Relaxed structures from a DFT study of interstitial Cu at the Ga core of the 30° Shockley partial in GaAs (F-43m)

They can include metastable forms and reference structures, such as a clean host or a free molecule. Learned potentials proposed many of the starting structures, and made any amorphous part.

The defect in the perfect supercell (As288CuGa288, charge -1), relaxed in r2SCAN:
577
Lattice="20.8284 -19.6372 0 20.8284 19.6372 0 0 0 16.0337" pbc="T T T"
Ga 23.145 -16.366 0
Ga 25.456 -13.096 -0.001
Ga 27.765 -9.83 -0.001
Ga 30.07 -6.575 -0.002
Ga 9.258 -6.543 -0.001
As 9.259 -4.089 0
As 30.004 -4.12 -0.001
As 37.068 -4.119 0.033
Ga 4.63 -3.273 0.002
Ga 11.572 -3.271 -0.001
As 4.63 -0.818 -0.001
As 11.573 -0.818 -0.001
Ga 6.944 0.001 -0.002
Ga 20.829 0 -0.002
As 13.887 2.454 -0.001
As 20.831 2.453 -0.001
As 34.715 2.544 -0.001
Ga 9.257 3.272 -0.001
Ga 16.201 3.272 -0.002
Ga 23.144 3.272 -0.001
As 23.145 5.726 -0.001
Ga 11.572 6.542 -0.001
Ga 18.516 6.544 0.002
Ga 25.459 6.546 0
As 18.515 8.998 0.005
As 25.459 9 0.001
Ga 20.829 9.817 0.003
Ga 27.772 9.82 0
As 20.832 12.271 0.002
As 27.773 12.274 0
Ga 16.221 13.063 0.005
Ga 23.145 13.092 0.003
As 23.145 15.547 0.005
Ga 18.548 16.354 0.005
Cu 34.572 -2.351 0.258
Ga 19.675 -16.364 2.001
As 19.672 -13.909 2.002
As 26.617 -13.91 2.002
Ga 15.045 -13.084 2.003
Ga 21.986 -13.093 2.002
As 15.044 -10.63 2.002
As 21.984 -10.638 2.002
As 28.93 -10.639 2.002
Ga 10.414 -9.814 2.003
Ga 17.358 -9.813 2.002
Ga 24.297 -9.822 2.002
As 10.415 -7.361 2.003
As 17.358 -7.36 2.001
As 24.295 -7.367 2.002
As 31.246 -7.366 2.001
Ga 26.609 -6.551 2.002
Ga 33.57 -6.566 1.984
Ga 12.729 -6.544 2.003
Ga 19.672 -6.543 2.002
As 5.787 -4.09 2.005
As 12.728 -4.09 2.003
As 19.67 -4.09 2.002
As 26.596 -4.096 2.004
As 33.562 -4.098 1.998
Ga 8.1 -3.271 2.004
Ga 15.042 -3.272 2.002
Ga 21.983 -3.272 2.002
Ga 28.899 -3.272 2.021
As 1.164 -0.819 2.004
As 8.101 -0.817 2.002
As 15.044 -0.818 2.002
As 21.987 -0.818 2.002
As 28.925 -0.821 2.002
As 35.88 -0.819 2
Ga 3.476 0.001 2.005
Ga 10.415 0 2.003
Ga 17.357 0 2.002
Ga 24.301 0 2.001
Ga 31.24 0.001 2.002
Ga 38.21 -0.004 1.984
As 3.476 2.455 2.004
As 10.415 2.454 2.002
As 17.358 2.454 2.002
As 24.302 2.455 2.002
As 31.243 2.459 2.001
As 38.189 2.454 2
Ga 5.789 3.274 2.004
Ga 12.729 3.272 2.004
Ga 19.672 3.272 2.004
Ga 26.616 3.273 2.003
Ga 33.546 3.301 2.022
As 12.73 5.725 2.003
As 19.673 5.725 2.005
As 26.616 5.727 2.003
As 33.555 5.746 2.005
Ga 8.103 6.545 2.003
Ga 15.044 6.542 2.003
Ga 21.986 6.545 2.004
Ga 28.93 6.547 2.002
As 15.046 8.996 2.003
As 21.987 8.999 2.005
As 28.93 9.001 2.003
Ga 10.416 9.815 2.002
Ga 17.361 9.807 2.018
Ga 24.3 9.819 2.006
As 17.367 12.258 2.017
As 24.302 12.273 2.005
Ga 19.678 13.088 2.009
Ga 26.615 13.093 2.004
As 19.69 15.543 2.018
Ga 21.999 16.365 2.018
Ga 35.95 -3.328 2.087
As 20.83 -17.182 4.006
Ga 23.144 -16.364 4.007
As 16.201 -13.909 4.005
As 23.144 -13.91 4.006
Ga 18.515 -13.09 4.006
Ga 25.458 -13.091 4.006
As 11.57 -10.628 4.008
As 18.514 -10.636 4.006
As 25.457 -10.637 4.006
Ga 13.885 -9.814 4.007
Ga 20.828 -9.819 4.007
Ga 27.771 -9.82 4.006
As 13.886 -7.361 4.006
As 20.827 -7.365 4.006
As 27.772 -7.365 4.004
Ga 9.256 -6.542 4.007
Ga 16.2 -6.543 4.006
Ga 23.14 -6.546 4.007
Ga 30.087 -6.546 4.006
As 9.257 -4.088 4.007
As 16.198 -4.09 4.006
As 23.136 -4.092 4.008
As 30.082 -4.091 4.006
Ga 4.637 -3.272 4.014
Ga 11.571 -3.271 4.008
Ga 18.511 -3.272 4.005
Ga 25.448 -3.274 4.01
Ga 32.399 -3.272 4.007
As 4.634 -0.818 4.008
As 11.572 -0.818 4.006
As 18.515 -0.818 4.005
As 25.456 -0.819 4.006
As 32.401 -0.818 4.002
As 39.347 -0.819 4.005
Ga 0.006 0 4.007
Ga 6.946 0.002 4.008
Ga 13.886 0 4.007
Ga 20.828 0 4.006
Ga 27.77 0 4.008
Ga 34.714 0.001 4.008
As 6.946 2.455 4.007
As 13.887 2.454 4.007
As 20.829 2.454 4.007
As 27.772 2.454 4.007
As 34.714 2.459 4.005
Ga 9.26 3.273 4.008
Ga 16.201 3.271 4.008
Ga 23.142 3.273 4.006
Ga 30.086 3.276 4.007
Ga 37.03 3.273 4.006
As 9.26 5.727 4.007
As 16.203 5.724 4.007
As 23.144 5.727 4.007
As 30.086 5.73 4.006
Ga 11.574 6.545 4.008
Ga 18.518 6.539 4.014
Ga 25.457 6.547 4.008
Ga 32.398 6.556 4.01
As 11.573 8.999 4.007
As 18.521 8.991 4.018
As 25.457 9.001 4.009
Ga 13.889 9.814 4.007
Ga 20.833 9.815 4.013
Ga 27.77 9.82 4.008
As 13.889 12.269 4.004
As 20.835 12.27 4.012
As 27.772 12.274 4.008
Ga 16.211 13.062 4.027
Ga 23.149 13.09 4.013
As 23.155 15.544 4.018
Ga 18.546 16.364 4.027
As 37.07 -4.121 4.089
Ga 19.673 -16.364 6.012
As 19.673 -13.909 6.01
As 26.615 -13.909 6.01
Ga 15.042 -13.091 6.009
Ga 21.987 -13.091 6.011
As 15.042 -10.636 6.01
As 21.986 -10.637 6.01
As 28.929 -10.637 6.01
Ga 10.411 -9.81 6.011
Ga 17.355 -9.817 6.01
Ga 24.3 -9.818 6.011
As 10.413 -7.357 6.01
As 17.355 -7.364 6.01
As 24.301 -7.364 6.009
As 31.243 -7.365 6.01
Ga 12.728 -6.542 6.011
Ga 19.669 -6.546 6.01
Ga 26.615 -6.546 6.009
Ga 33.558 -6.547 6.009
As 5.792 -4.091 6.017
As 12.729 -4.089 6.011
As 19.665 -4.092 6.01
As 26.612 -4.091 6.01
As 33.559 -4.092 6.011
Ga 8.104 -3.27 6.014
Ga 15.042 -3.271 6.011
Ga 21.977 -3.274 6.01
Ga 28.925 -3.273 6.011
As 1.161 -0.818 6.012
As 8.104 -0.817 6.011
As 15.044 -0.817 6.01
As 21.984 -0.82 6.01
As 28.929 -0.819 6.009
As 35.873 -0.82 6.012
Ga 3.475 0 6.011
Ga 10.417 0.001 6.012
Ga 17.358 0 6.011
Ga 24.297 0 6.009
Ga 31.243 0.001 6.008
Ga 38.188 0 6.01
As 3.473 2.455 6.011
As 10.417 2.455 6.011
As 17.359 2.453 6.011
As 24.299 2.454 6.009
As 31.244 2.456 6.009
As 38.187 2.455 6.01
Ga 5.787 3.274 6.011
Ga 12.731 3.273 6.012
Ga 19.674 3.27 6.015
Ga 26.612 3.274 6.01
Ga 33.556 3.277 6.011
As 12.731 5.726 6.011
As 19.676 5.723 6.016
As 26.614 5.728 6.011
As 33.556 5.731 6.011
Ga 8.101 6.545 6.011
Ga 15.046 6.543 6.011
Ga 21.988 6.544 6.014
Ga 28.927 6.548 6.01
As 15.046 8.997 6.012
As 21.99 8.998 6.016
As 28.928 9.003 6.011
Ga 10.415 9.818 6.012
Ga 17.363 9.807 6.023
Ga 24.303 9.818 6.016
As 17.367 12.259 6.029
As 24.304 12.272 6.016
Ga 19.679 13.087 6.017
Ga 26.617 13.092 6.014
As 19.687 15.542 6.028
Ga 21.998 16.364 6.023
Ga 35.869 -3.271 6.058
As 20.83 -17.182 8.015
Ga 23.144 -16.364 8.016
As 16.2 -13.909 8.013
As 23.144 -13.91 8.015
Ga 18.514 -13.09 8.014
Ga 25.458 -13.091 8.015
As 11.569 -10.629 8.012
As 18.513 -10.636 8.013
As 25.457 -10.637 8.014
Ga 13.884 -9.815 8.014
Ga 20.826 -9.818 8.014
Ga 27.771 -9.819 8.015
As 13.885 -7.361 8.014
As 20.826 -7.364 8.013
As 27.772 -7.365 8.013
Ga 9.258 -6.541 8.016
Ga 16.199 -6.543 8.014
Ga 23.14 -6.546 8.013
Ga 30.085 -6.545 8.015
As 9.261 -4.088 8.017
As 16.198 -4.09 8.014
As 23.135 -4.092 8.011
As 30.083 -4.09 8.015
As 37.033 -4.094 8.048
Ga 4.632 -3.272 8.021
Ga 11.574 -3.271 8.017
Ga 18.51 -3.272 8.015
Ga 25.447 -3.273 8.011
Ga 32.399 -3.273 8.013
As 4.632 -0.818 8.015
As 11.574 -0.817 8.015
As 18.515 -0.819 8.014
As 25.455 -0.818 8.011
As 32.402 -0.819 8.01
As 39.347 -0.819 8.012
Ga 0.004 0 8.016
Ga 6.946 0.001 8.015
Ga 13.888 0.001 8.015
Ga 20.829 -0.001 8.016
Ga 27.769 0.001 8.013
Ga 34.714 0.002 8.014
As 6.944 2.455 8.015
As 13.888 2.455 8.016
As 20.831 2.452 8.017
As 27.77 2.456 8.012
As 34.712 2.458 8.015
Ga 9.258 3.273 8.016
Ga 16.202 3.271 8.015
Ga 23.144 3.272 8.016
Ga 30.083 3.275 8.012
Ga 37.027 3.274 8.015
As 9.259 5.727 8.014
As 16.203 5.724 8.014
As 23.146 5.726 8.016
As 30.085 5.73 8.012
Ga 11.573 6.545 8.015
Ga 18.517 6.542 8.021
Ga 25.459 6.545 8.017
Ga 32.396 6.555 8.012
As 11.572 8.999 8.015
As 18.517 8.996 8.028
As 25.461 8.999 8.018
Ga 13.887 9.816 8.016
Ga 20.831 9.817 8.021
Ga 27.773 9.82 8.017
As 13.889 12.27 8.011
As 20.832 12.271 8.023
As 27.775 12.274 8.017
Ga 16.204 13.088 8.027
Ga 23.146 13.091 8.021
As 23.148 15.545 8.027
Ga 18.518 16.363 8.027
Ga 19.672 -16.363 10.02
As 19.671 -13.909 10.018
As 26.616 -13.91 10.019
Ga 15.042 -13.086 10.016
Ga 21.985 -13.092 10.018
As 15.043 -10.633 10.017
As 21.983 -10.638 10.017
As 28.929 -10.638 10.018
Ga 10.413 -9.811 10.018
Ga 17.357 -9.815 10.018
Ga 24.297 -9.82 10.018
As 10.415 -7.359 10.019
As 17.357 -7.361 10.017
As 24.296 -7.366 10.016
As 31.244 -7.366 10.017
Ga 12.729 -6.543 10.019
Ga 19.67 -6.544 10.018
Ga 26.609 -6.547 10.015
Ga 33.559 -6.55 10.015
As 5.791 -4.091 10.022
As 12.73 -4.089 10.02
As 19.668 -4.091 10.017
As 26.602 -4.094 10.011
As 33.561 -4.095 10.008
Ga 8.103 -3.27 10.021
Ga 15.043 -3.271 10.019
Ga 21.98 -3.273 10.017
Ga 28.912 -3.272 10.015
As 1.162 -0.818 10.02
As 8.102 -0.816 10.019
As 15.044 -0.818 10.019
As 21.987 -0.819 10.019
As 28.926 -0.819 10.015
As 35.876 -0.82 10.009
Ga 3.476 0 10.02
Ga 10.416 0.001 10.02
Ga 17.358 0 10.019
Ga 24.3 0 10.017
Ga 31.24 0.002 10.01
Ga 38.189 0 10.015
As 3.474 2.454 10.02
As 10.416 2.455 10.019
As 17.359 2.453 10.019
As 24.302 2.454 10.019
As 31.242 2.457 10.014
As 38.187 2.455 10.017
Ga 5.787 3.273 10.02
Ga 12.73 3.273 10.02
Ga 19.673 3.269 10.021
Ga 26.615 3.273 10.02
Ga 33.551 3.288 10.015
As 12.73 5.727 10.02
As 19.676 5.722 10.022
As 26.617 5.727 10.02
As 33.555 5.74 10.013
Ga 8.102 6.545 10.02
Ga 15.046 6.543 10.018
Ga 21.988 6.544 10.02
Ga 28.93 6.547 10.018
As 15.045 8.997 10.02
As 21.989 8.998 10.023
As 28.93 9.002 10.02
Ga 10.415 9.817 10.021
Ga 17.357 9.822 10.031
Ga 24.302 9.818 10.022
As 17.356 12.278 10.036
As 24.304 12.272 10.023
Ga 19.671 13.093 10.026
Ga 26.616 13.092 10.021
As 19.667 15.547 10.036
Ga 21.983 16.364 10.031
Ga 35.875 -3.275 10.055
As 20.829 -17.18 12.025
Ga 23.143 -16.364 12.024
As 16.202 -13.904 12.019
As 23.143 -13.909 12.023
Ga 18.516 -13.087 12.022
Ga 25.456 -13.092 12.023
As 11.571 -10.627 12.02
As 18.515 -10.633 12.021
As 25.454 -10.638 12.021
Ga 13.886 -9.814 12.022
Ga 20.829 -9.817 12.023
Ga 27.768 -9.822 12.022
As 13.887 -7.361 12.023
As 20.828 -7.364 12.021
As 27.768 -7.367 12.019
Ga 9.257 -6.542 12.024
Ga 16.201 -6.543 12.022
Ga 23.141 -6.546 12.021
Ga 30.081 -6.55 12.02
As 9.259 -4.089 12.024
As 16.2 -4.089 12.023
As 23.135 -4.092 12.019
As 30.068 -4.094 12.013
Ga 4.633 -3.273 12.026
Ga 11.572 -3.271 12.025
Ga 18.513 -3.272 12.022
Ga 25.446 -3.273 12.016
Ga 32.382 -3.282 11.997
As 4.633 -0.819 12.024
As 11.572 -0.817 12.024
As 18.515 -0.818 12.023
As 25.457 -0.819 12.021
As 32.409 -0.824 12.004
As 39.353 -0.82 12.015
Ga 0.006 0.002 12.023
Ga 6.946 0.001 12.024
Ga 13.886 0.001 12.023
Ga 20.829 -0.001 12.023
Ga 27.771 -0.001 12.02
Ga 34.718 0.02 11.999
As 6.945 2.455 12.024
As 13.887 2.454 12.023
As 20.83 2.453 12.025
As 27.773 2.454 12.022
As 34.711 2.473 12.014
Ga 9.258 3.272 12.024
Ga 16.201 3.271 12.024
Ga 23.144 3.272 12.023
Ga 30.087 3.275 12.019
Ga 37.031 3.279 12.021
As 9.258 5.726 12.024
As 16.203 5.724 12.022
As 23.144 5.726 12.024
As 30.087 5.729 12.022
Ga 11.572 6.545 12.024
Ga 18.517 6.542 12.025
Ga 25.458 6.546 12.024
Ga 32.397 6.559 12.017
As 11.571 8.998 12.026
As 18.518 8.995 12.029
As 25.458 9 12.026
Ga 13.887 9.813 12.024
Ga 20.831 9.816 12.027
Ga 27.772 9.82 12.025
As 13.892 12.263 12.014
As 20.834 12.27 12.025
As 27.773 12.274 12.025
Ga 16.197 13.11 12.039
Ga 23.147 13.091 12.027
As 23.15 15.545 12.028
Ga 18.495 16.362 12.039
As 36.995 -4.067 12.096
Ga 19.679 -16.35 14.031
As 19.678 -13.898 14.026
As 26.611 -13.914 14.026
Ga 15.046 -13.085 14.023
Ga 21.99 -13.085 14.028
As 15.044 -10.631 14.026
As 21.988 -10.632 14.027
As 28.92 -10.647 14.025
Ga 10.413 -9.813 14.027
Ga 17.358 -9.815 14.026
Ga 24.3 -9.817 14.027
As 10.414 -7.36 14.027
As 17.357 -7.361 14.026
As 24.299 -7.364 14.026
As 31.23 -7.38 14.025
Ga 33.546 -6.574 14.011
Ga 12.728 -6.543 14.028
Ga 19.671 -6.544 14.026
Ga 26.612 -6.548 14.023
As 5.789 -4.091 14.031
As 12.729 -4.089 14.028
As 19.669 -4.091 14.026
As 26.599 -4.094 14.02
As 33.514 -4.12 14.008
Ga 8.102 -3.271 14.03
Ga 15.043 -3.271 14.028
Ga 21.982 -3.273 14.025
Ga 28.902 -3.271 14.009
As 1.162 -0.82 14.026
As 8.103 -0.818 14.028
As 15.044 -0.817 14.027
As 21.986 -0.819 14.027
As 28.931 -0.819 14.024
As 35.883 -0.768 14.01
Ga 3.474 -0.001 14.027
Ga 10.416 0.001 14.028
Ga 17.358 0 14.028
Ga 24.3 0 14.025
Ga 31.249 -0.002 13.999
Ga 38.208 0.02 14.012
As 3.471 2.452 14.027
As 10.416 2.454 14.028
As 17.359 2.454 14.028
As 24.301 2.454 14.027
As 31.245 2.455 14.024
As 38.196 2.472 14.026
Ga 5.784 3.27 14.028
Ga 12.73 3.272 14.028
Ga 19.673 3.272 14.03
Ga 26.615 3.273 14.027
Ga 33.548 3.3 14.009
As 12.731 5.726 14.027
As 19.674 5.726 14.03
As 26.615 5.727 14.028
As 33.556 5.747 14.02
Ga 8.095 6.539 14.028
Ga 15.045 6.542 14.027
Ga 21.987 6.545 14.03
Ga 28.928 6.547 14.026
As 15.046 8.995 14.026
As 21.988 8.999 14.031
As 28.929 9.002 14.028
Ga 10.403 9.807 14.031
Ga 17.36 9.812 14.031
Ga 24.302 9.819 14.032
As 17.365 12.262 14.024
As 24.303 12.273 14.032
Ga 19.677 13.087 14.029
Ga 26.616 13.092 14.03
As 19.683 15.542 14.024
Ga 21.992 16.364 14.03
Ga 35.812 -3.231 14.138
As 20.832 -17.182 16.031
As 16.209 -13.891 16.03
As 23.143 -13.912 16.031
Ga 18.523 -13.079 16.032
As 11.57 -10.63 16.031
As 18.518 -10.627 16.031
As 25.452 -10.643 16.031
Ga 13.885 -9.815 16.032
Ga 20.831 -9.813 16.032
As 13.886 -7.361 16.031
As 20.829 -7.36 16.03
As 27.759 -7.378 16.029
Ga 16.2 -6.543 16.031
Ga 23.143 -6.544 16.031
As 16.2 -4.09 16.031
As 23.138 -4.09 16.03
Ga 18.513 -3.272 16.032
Ga 25.451 -3.272 16.029
Ga 32.298 -3.328 16.003
As 18.515 -0.818 16.031
As 25.458 -0.818 16.029
As 32.401 -0.818 16.024
As 39.356 -0.825 16.016
Ga 0.009 0 16.031
Ga 13.887 0.001 16.032
Ga 27.772 0 16.03
Ga 34.732 0.118 16.005
As 6.943 2.454 16.031
As 27.772 2.455 16.031
Ga 30.086 3.274 16.029
Ga 37.051 3.299 16.032
As 9.257 5.725 16.031
As 16.202 5.725 16.032
As 30.086 5.729 16.03
Ga 32.398 6.554 16.03
As 11.571 8.996 16.031
Ga 13.888 9.809 16.031
As 13.896 12.263 16.015
